Relaxed structures: Al0.875Ga0.125As0.5625P0.4375/Al0.1875Ga0.8125As0.125P0.875 on GaAs(001)

Each layer is strained to the substrate's lattice, and an alloy is one quasirandom cell.

A superlattice of the two layers (Al24As19Ga24P29), relaxed in r2SCAN:
96
Lattice="7.9917 0 0 0 7.9917 0 0 0 32.376" pbc="T T T"
Al 0.002 7.973 0.64
Al 4.024 4.041 0.725
Al 7.965 4.012 0.697
Ga 3.995 7.946 0.666
As 1.996 4.01 2.09
P 5.999 4.013 2.053
As 1.993 7.977 2.073
As 6.001 7.975 2.053
Al 5.992 2.041 3.391
Al 5.964 5.952 3.438
Al 2.002 1.997 3.47
Ga 2.032 5.996 3.513
As 4.024 2.003 4.838
As 7.965 2.002 4.84
P 4.026 5.988 4.826
As 7.964 5.99 4.857
Al 7.939 0.001 6.249
Al 4.042 4.046 6.2
Al 4.048 7.941 6.192
Al 7.945 3.995 6.257
As 2.016 4.01 7.583
P 5.975 4.011 7.589
As 2.014 7.978 7.581
P 5.975 7.978 7.586
Al 5.944 1.996 8.883
Al 5.987 5.997 8.925
Al 2.048 2.002 8.965
Al 2 5.99 9.007
P 4.022 2.004 10.28
As 7.966 2.004 10.284
P 4.02 5.99 10.278
P 7.964 5.987 10.277
Al 4.05 4.001 11.605
Al 7.975 7.94 11.625
Ga 4.01 7.99 11.586
Al 7.932 4.048 11.655
As 2.014 4.01 12.967
P 5.972 4.013 13.014
As 2.01 7.98 13
As 5.978 7.978 13.033
Al 2 2.017 14.371
Al 5.989 2.048 14.36
Al 5.929 5.948 14.407
Ga 2.061 5.977 14.414
As 0.001 5.982 15.743
As 0 2.016 15.767
As 3.992 2.017 15.773
P 3.991 5.977 15.793
Al 0.042 7.98 17.135
Ga 3.957 7.955 17.127
Ga 0.006 4.015 17.184
Ga 3.989 4.034 17.178
P 1.994 4.012 18.496
P 5.997 4.014 18.492
P 1.996 7.976 18.481
As 5.998 7.975 18.487
Ga 1.962 2.002 19.781
Ga 6.031 2.046 19.817
Ga 1.995 5.991 19.832
Ga 5.996 5.949 19.867
P 0.008 2.005 21.15
As 3.989 2.001 21.161
P 0.007 5.987 21.167
P 3.989 5.988 21.163
Al 0 0 22.468
Ga 0.008 3.996 22.476
Ga 3.989 4.038 22.506
Al 3.997 7.947 22.508
P 1.994 4.001 23.795
P 5.999 4.002 23.797
P 1.991 7.985 23.79
P 6.002 7.985 23.792
Ga 1.999 2.006 25.096
Ga 5.994 1.999 25.106
Ga 1.993 5.984 25.104
Ga 6.001 5.992 25.117
P 0.008 2.006 26.417
P 3.988 2.003 26.415
P 0.009 5.985 26.418
P 3.988 5.986 26.419
Ga 3.949 0.001 27.718
Ga 0.004 4.002 27.733
Ga 3.994 3.992 27.744
Al 0.047 7.985 27.7
As 6.003 7.985 29.049
P 1.991 3.998 29.051
P 6.002 3.998 29.05
P 1.989 7.984 29.066
Ga 1.951 2.007 30.362
Ga 6.044 2.041 30.39
Ga 5.993 5.947 30.412
Ga 1.999 5.979 30.387
P 0.007 2.014 31.744
As 3.991 2.016 31.726
P 0.004 5.974 31.72
P 3.993 5.973 31.718
